Relaxed point defects in Zn2Ni11O13 (Immm)

Each is one defect in a periodic cell, named by the atoms that it adds and removes. Nearby atoms may have rearranged, and its site needn't be the most stable one. Unless it was free, the lattice is the bulk crystal's, which may come from another functional.

One Zn vacancy (Ni88O104Zn15), relaxed in r2SCAN+U:
207
Lattice="8.9008 -4.1956 0 14.8318 4.1895 0 13.3469 10.4799 19.3022" pbc="T T T"
O 5.927 -2.086 0.007
O 8.902 -2.109 0.007
O 11.864 -2.099 0.001
O 14.825 -2.115 0.005
Ni 5.942 -0.001 -0.001
Ni 8.898 -0.004 0.007
Ni 11.863 0 0.005
Ni 14.831 -0.003 0.005
Ni 17.796 -0.008 0.003
Ni 20.766 -0.006 0.007
O 8.894 2.091 -0.001
O 11.866 2.095 -0.001
O 14.837 2.103 0.006
O 17.796 2.092 0.002
Ni 14.824 4.188 0.008
Ni 7.415 -2.104 1.495
Ni 10.383 -2.093 1.493
Ni 13.343 -2.086 1.486
O 7.403 -0.003 1.472
O 10.373 -0.003 1.471
O 13.35 0.001 1.468
O 16.311 -0.007 1.471
O 19.276 -0.008 1.469
Ni 7.413 2.095 1.486
Ni 10.381 2.092 1.485
Ni 13.348 2.098 1.493
Ni 16.316 2.085 1.492
Ni 19.276 2.078 1.487
O 13.363 4.191 1.464
O 16.386 4.187 1.539
O 4.361 0 1.551
Ni 11.855 4.19 2.948
Ni 17.808 4.187 2.941
O 11.86 -2.092 2.954
Ni 5.932 -0.006 2.958
Ni 8.893 -0.004 2.963
Ni 11.862 0.006 2.958
Ni 14.827 0 2.96
Ni 17.797 -0.01 2.959
O 5.923 2.094 2.954
O 8.897 2.09 2.96
O 11.862 2.091 2.955
O 14.839 2.097 2.958
O 17.796 2.079 2.958
O 20.754 2.1 2.956
O 23.735 2.09 2.959
Ni 14.824 4.189 3.006
O 13.289 4.193 4.338
O 16.477 4.186 4.259
O 19.196 4.189 4.34
O 10.384 0.004 4.408
O 13.334 -0.013 4.408
O 16.322 -0.012 4.404
Ni 4.428 2.094 4.434
Ni 7.411 2.096 4.437
Ni 10.395 2.099 4.443
Ni 19.275 2.088 4.44
O 22.211 4.198 4.416
Ni 13.388 2.131 4.468
Ni 16.287 2.114 4.466
Ni 22.281 2.057 4.468
Ni 25.182 2.071 4.467
O 10.369 4.192 4.451
Zn 11.867 -0.002 5.933
Zn 14.828 -0.01 5.93
O 14.837 1.991 5.932
O 8.908 2.102 5.941
O 11.872 2.101 5.939
O 17.806 2.085 5.934
O 20.758 2.1 5.929
O 23.728 2.193 5.932
Zn 8.896 4.197 5.923
Zn 12.002 4.193 5.889
Zn 20.767 4.183 5.944
Zn 23.737 4.196 5.937
O 17.791 6.279 5.925
O 20.756 6.277 5.924
Zn 17.662 4.187 5.979
Ni 10.404 2.096 7.43
Ni 13.382 2.116 7.398
Ni 16.282 2.13 7.397
Ni 19.29 2.094 7.424
O 19.294 4.187 7.417
Ni 13.379 6.269 7.398
Ni 16.278 6.251 7.396
Ni 19.27 6.281 7.421
Ni 22.252 6.284 7.428
O 7.453 4.181 7.453
O 10.467 4.195 7.527
O 16.375 4.189 7.532
O 22.242 4.194 7.465
O 25.23 4.196 7.46
O 28.181 4.18 7.461
O 13.188 4.193 7.608
O 14.83 2.093 8.903
O 17.81 2.083 8.905
Ni 8.9 4.196 8.91
Ni 11.856 4.191 8.929
Ni 14.839 4.188 8.862
Ni 17.808 4.189 8.92
Ni 20.767 4.194 8.91
Ni 23.738 4.184 8.909
Ni 26.703 4.177 8.91
O 11.867 6.3 8.902
O 14.824 6.282 8.903
O 17.801 6.288 8.908
O 20.767 6.289 8.903
O 23.742 6.285 8.907
O 26.706 6.277 8.909
Ni 20.77 8.384 8.905
O 10.471 4.188 10.321
O 13.28 4.19 10.336
Ni 16.318 2.097 10.367
O 16.301 4.187 10.41
O 19.289 4.191 10.405
O 22.253 4.191 10.403
O 25.215 4.183 10.405
Ni 10.386 6.3 10.375
Ni 13.346 6.293 10.369
Ni 16.315 6.28 10.369
Ni 19.282 6.288 10.378
Ni 22.252 6.285 10.376
Ni 25.223 6.268 10.377
Ni 28.183 6.277 10.371
O 19.291 8.382 10.403
O 22.261 8.383 10.401
O 8.904 6.274 11.846
O 14.826 6.275 11.846
O 23.741 6.3 11.847
O 29.664 6.292 11.846
Ni 14.838 4.189 11.867
Ni 17.798 4.188 11.869
Ni 20.769 4.19 11.871
Ni 23.733 4.186 11.869
O 11.867 6.286 11.851
O 17.797 6.283 11.855
O 20.77 6.288 11.855
O 26.701 6.283 11.853
Ni 17.8 8.379 11.87
Ni 20.766 8.383 11.869
Ni 23.721 8.383 11.877
Ni 26.702 8.379 11.878
O 16.313 4.187 13.368
O 19.281 4.188 13.371
Zn 13.349 6.289 13.364
Zn 16.315 6.286 13.363
Zn 19.282 6.285 13.364
Zn 22.248 6.283 13.366
Zn 25.216 6.28 13.367
Zn 28.182 6.279 13.365
O 13.351 8.386 13.371
O 16.313 8.382 13.371
O 19.283 8.382 13.372
O 22.252 8.383 13.368
O 25.212 8.38 13.356
O 28.182 8.378 13.36
Zn 22.246 10.48 13.364
Zn 25.216 10.481 13.366
O 14.831 6.285 14.882
O 17.797 6.285 14.886
O 20.765 6.286 14.886
O 23.731 6.286 14.886
O 26.696 6.285 14.888
Ni 11.864 8.384 14.867
Ni 14.831 8.383 14.867
Ni 17.797 8.381 14.867
Ni 20.763 8.381 14.868
Ni 23.73 8.381 14.867
Ni 26.697 8.38 14.865
Ni 29.663 8.379 14.865
Ni 32.63 8.379 14.867
O 20.762 10.477 14.884
O 23.729 10.477 14.883
O 26.697 10.474 14.883
O 13.347 8.384 16.346
O 16.313 8.384 16.346
O 19.28 8.382 16.347
O 22.246 8.381 16.346
O 25.213 8.379 16.343
O 28.178 8.377 16.343
O 31.145 8.377 16.344
O 25.213 12.574 16.345
Ni 19.28 6.285 16.354
Ni 22.247 6.284 16.355
Ni 25.213 6.283 16.355
Ni 19.279 10.478 16.354
Ni 22.246 10.478 16.353
Ni 25.212 10.478 16.354
Ni 28.179 10.476 16.353
Ni 31.145 10.475 16.354
O 20.766 6.287 17.832
O 23.728 6.284 17.84
Ni 17.795 8.379 17.829
Ni 20.763 8.38 17.831
Ni 23.729 8.383 17.829
Ni 26.694 8.382 17.828
Ni 29.662 8.379 17.827
O 17.798 10.479 17.844
O 20.759 10.475 17.832
O 23.727 10.477 17.828
O 26.696 10.477 17.829
O 29.659 10.473 17.829
O 32.63 10.475 17.83
Ni 23.728 12.574 17.829
Ni 26.695 12.573 17.83
Ni 29.661 12.57 17.829
Ni 16.308 10.479 19.299
